Relaxed surfaces of LaAu2Al3 (C2/m)

Miller indices refer to the conventional cell with roughly a = 17.1 Å, b = 4.3 Å, c = 10.3 Å, beta = 106.0°. A slab's termination, or an adsorbate's site, needn't be the most stable one. Unless it was free, the lattice is the bulk crystal's, which may come from another functional.

A (11-3) slab (27 Al, 18 Au and 9 La atoms), relaxed in r2SCAN:
54
Lattice="8.7434 0 0 2.9796 15.4208 0 0 0 22.4542" pbc="T T F"
Al 2.365 2.18 8.128
Au 2.324 10.87 8.053
Au 1.779 4.647 8.193
Au 6.167 6.038 8.329
La 7.706 3.225 8.388
Al 8.744 6.608 8.374
Al 9.213 12.692 8.352
Al 9.602 15.414 8.466
La 3.228 7.568 8.559
Al 9.148 9.249 8.619
Al 3.097 13.323 8.577
Al 6.507 8.631 8.716
La 6.325 14.198 8.7
Al 4.771 10.88 8.773
Au 0.518 0.469 8.874
Au 4.757 1.737 9.028
Al 4.269 4.341 9.06
Au 7.368 11.116 9.074
Al 1.338 5.253 10.609
Au 10.025 13.898 10.632
Au 9.549 7.797 10.833
Au 5.042 9.127 10.941
Al 7.893 0.999 11.115
La 2.205 10.805 11.101
Al 5.236 0.252 11.186
Al 5.657 3.102 11.169
La 6.642 6.363 11.227
Al 3.76 14.074 11.227
Al 7.628 9.625 11.285
Al 5.391 11.727 11.339
Al 8.048 12.475 11.268
La 2.336 1.922 11.354
Au 8.242 3.599 11.513
Au 3.735 4.929 11.621
Al 3.202 7.473 11.845
Au 6.239 14.249 11.822
Au 5.916 1.61 13.381
Al 9.015 8.385 13.394
Au 8.528 10.989 13.426
Au 4.022 12.258 13.581
Al 8.513 1.846 13.681
Al 6.777 4.096 13.738
Al 4.137 3.477 13.835
La 9.939 13.949 13.754
La 1.313 5.158 13.895
Al 4.424 14.824 13.877
Al 6.662 12.733 13.988
Al 4.071 0.034 14.102
Al 4.54 6.118 14.08
Au 7.117 6.689 14.125
La 5.578 9.501 14.066
Au 2.762 8.079 14.261
Al 2.176 10.546 14.326
Au 2.217 1.857 14.402

A (11-3) slab with Cl added as an adsorbate (27 Al, 18 Au, 1 Cl and 9 La atoms), relaxed in r2SCAN with the first 31 atoms held:
55
Lattice="8.7434 0 0 2.9796 15.4208 0 0 0 22.4542" pbc="T T F"
Au 2.324 10.87 6.803
Al 2.365 2.18 6.878
Au 1.779 4.647 6.943
La 7.706 3.225 7.138
Au 6.167 6.038 7.079
Al 8.744 6.608 7.124
Al 9.213 12.692 7.102
Al 9.602 15.414 7.216
La 3.228 7.568 7.309
Al 3.097 13.323 7.327
Al 9.148 9.249 7.369
La 6.325 14.198 7.45
Al 6.507 8.631 7.466
Al 4.771 10.88 7.523
Au 0.518 0.469 7.624
Au 4.757 1.737 7.778
Al 4.269 4.341 7.81
Au 7.368 11.116 7.824
Al 1.338 5.253 9.359
Au 10.025 13.898 9.382
Au 9.549 7.797 9.583
Au 5.042 9.127 9.691
Al 5.236 0.252 9.936
Al 7.893 0.999 9.865
Al 5.657 3.102 9.919
La 2.205 10.805 9.851
La 6.642 6.363 9.977
Al 7.628 9.625 10.035
Al 3.76 14.074 9.977
La 2.336 1.922 10.104
Al 5.391 11.727 10.089
Al 8.045 12.507 9.995
Au 8.242 3.599 10.253
Au 3.735 4.928 10.362
Al 3.2 7.468 10.582
Au 6.228 14.261 10.566
Au 5.909 1.613 12.14
Au 8.446 10.988 12.084
Al 8.968 8.394 12.155
Au 4.039 12.317 12.244
Al 8.513 1.865 12.433
Al 6.794 4.094 12.5
Al 4.141 3.512 12.589
La 1.297 5.191 12.641
Al 4.399 14.877 12.607
Al 6.634 12.762 12.748
La 9.919 13.896 12.66
Al 4.057 0.047 12.841
Al 4.5 6.176 12.805
La 5.551 9.529 12.81
Au 7.08 6.691 12.879
Au 2.717 8.181 12.973
Au 2.225 1.894 13.154
Al 2.113 10.68 13.163
Cl 10.386 12.003 14.95

A (11-3) slab with Cl added as an adsorbate (27 Al, 18 Au, 1 Cl and 9 La atoms), relaxed in r2SCAN with the first 31 atoms held:
55
Lattice="8.7434 0 0 2.9796 15.4208 0 0 0 22.4542" pbc="T T F"
Au 2.324 10.87 6.803
Al 2.365 2.18 6.878
Au 1.779 4.647 6.943
La 7.706 3.225 7.138
Au 6.167 6.038 7.079
Al 8.744 6.608 7.124
Al 9.213 12.692 7.102
Al 9.602 15.414 7.216
La 3.228 7.568 7.309
Al 3.097 13.323 7.327
Al 9.148 9.249 7.369
La 6.325 14.198 7.45
Al 6.507 8.631 7.466
Al 4.771 10.88 7.523
Au 0.518 0.469 7.624
Au 4.757 1.737 7.778
Al 4.269 4.341 7.81
Au 7.368 11.116 7.824
Al 1.338 5.253 9.359
Au 10.025 13.898 9.382
Au 9.549 7.797 9.583
Au 5.042 9.127 9.691
Al 5.236 0.252 9.936
Al 7.893 0.999 9.865
Al 5.657 3.102 9.919
La 2.205 10.805 9.851
La 6.642 6.363 9.977
Al 7.628 9.625 10.035
Al 3.76 14.074 9.977
La 2.336 1.922 10.104
Al 5.391 11.727 10.089
Al 8.046 12.48 10.006
Au 8.244 3.598 10.26
Au 3.733 4.917 10.358
Al 3.202 7.455 10.567
Au 6.237 14.252 10.563
Au 5.918 1.606 12.136
Al 9.012 8.381 12.123
Au 8.54 10.998 12.147
Au 4.033 12.251 12.314
Al 8.516 1.846 12.436
Al 6.776 4.085 12.482
La 9.945 13.958 12.517
Al 4.14 3.476 12.581
Al 4.426 14.821 12.625
La 1.311 5.147 12.651
Al 6.683 12.748 12.724
Al 4.539 6.119 12.783
Al 4.073 0.033 12.851
Au 7.133 6.669 12.858
Au 2.757 8.069 12.965
Au 2.223 1.855 13.15
Al 2.168 10.54 13.063
La 5.641 9.507 13.163
Cl 6.228 9.152 15.664

A (11-3) slab with OH added as an adsorbate (27 Al, 18 Au, 1 H, 9 La and 1 O atoms), relaxed in r2SCAN with the first 31 atoms held:
56
Lattice="8.7434 0 0 2.9796 15.4208 0 0 0 22.4542" pbc="T T F"
Au 2.324 10.87 6.803
Al 2.365 2.18 6.878
Au 1.779 4.647 6.943
La 7.706 3.225 7.138
Au 6.167 6.038 7.079
Al 8.744 6.608 7.124
Al 9.213 12.692 7.102
Al 9.602 15.414 7.216
La 3.228 7.568 7.309
Al 3.097 13.323 7.327
Al 9.148 9.249 7.369
La 6.325 14.198 7.45
Al 6.507 8.631 7.466
Al 4.771 10.88 7.523
Au 0.518 0.469 7.624
Au 4.757 1.737 7.778
Al 4.269 4.341 7.81
Au 7.368 11.116 7.824
Al 1.338 5.253 9.359
Au 10.025 13.898 9.382
Au 9.549 7.797 9.583
Au 5.042 9.127 9.691
Al 5.236 0.252 9.936
Al 7.893 0.999 9.865
Al 5.657 3.102 9.919
La 2.205 10.805 9.851
La 6.642 6.363 9.977
Al 7.628 9.625 10.035
Al 3.76 14.074 9.977
La 2.336 1.922 10.104
Al 5.391 11.727 10.089
Al 8.046 12.511 9.994
Au 8.242 3.599 10.254
Au 3.734 4.938 10.364
Al 3.194 7.483 10.596
Au 6.229 14.259 10.578
Au 5.913 1.616 12.142
Au 8.402 10.982 12.072
Al 8.952 8.401 12.158
Au 4.046 12.337 12.232
Al 8.515 1.867 12.435
Al 6.802 4.095 12.506
Al 4.144 3.526 12.587
La 1.293 5.208 12.633
Al 4.406 14.887 12.614
La 9.932 13.862 12.671
Al 4.068 0.051 12.849
Al 4.486 6.201 12.813
La 5.53 9.536 12.8
Al 6.631 12.775 12.777
Au 7.067 6.695 12.882
Au 2.694 8.234 12.984
Au 2.232 1.904 13.15
Al 2.122 10.756 13.184
O 10.344 12.006 14.405
H 9.568 11.779 14.927

A (11-3) slab with OH added as an adsorbate (27 Al, 18 Au, 1 H, 9 La and 1 O atoms), relaxed in r2SCAN with the first 31 atoms held:
56
Lattice="8.7434 0 0 2.9796 15.4208 0 0 0 22.4542" pbc="T T F"
Au 2.324 10.87 6.803
Al 2.365 2.18 6.878
Au 1.779 4.647 6.943
La 7.706 3.225 7.138
Au 6.167 6.038 7.079
Al 8.744 6.608 7.124
Al 9.213 12.692 7.102
Al 9.602 15.414 7.216
La 3.228 7.568 7.309
Al 3.097 13.323 7.327
Al 9.148 9.249 7.369
La 6.325 14.198 7.45
Al 6.507 8.631 7.466
Al 4.771 10.88 7.523
Au 0.518 0.469 7.624
Au 4.757 1.737 7.778
Al 4.269 4.341 7.81
Au 7.368 11.116 7.824
Al 1.338 5.253 9.359
Au 10.025 13.898 9.382
Au 9.549 7.797 9.583
Au 5.042 9.127 9.691
Al 5.236 0.252 9.936
Al 7.893 0.999 9.865
Al 5.657 3.102 9.919
La 2.205 10.805 9.851
La 6.642 6.363 9.977
Al 7.628 9.625 10.035
Al 3.76 14.074 9.977
La 2.336 1.922 10.104
Al 5.391 11.727 10.089
Al 8.053 12.473 10.048
Au 8.246 3.586 10.266
Au 3.734 4.933 10.368
Al 3.196 7.475 10.596
Au 6.259 14.228 10.705
Au 5.934 1.61 12.13
Al 9.042 8.375 12.135
Au 8.563 10.962 12.177
Au 4.063 12.304 12.363
Al 8.506 1.874 12.457
Al 6.787 4.098 12.485
La 9.952 13.961 12.482
Al 4.151 3.489 12.594
La 1.318 5.154 12.643
Al 4.312 14.921 12.57
Al 6.685 12.611 12.747
Al 4.01 0.17 12.791
Al 4.552 6.124 12.826
La 5.585 9.477 12.81
Au 7.138 6.684 12.868
Au 2.781 8.083 13.016
Al 2.215 10.565 13.077
Au 2.203 1.914 13.196
O 7.516 14.057 13.816
H 7.413 14.059 14.774
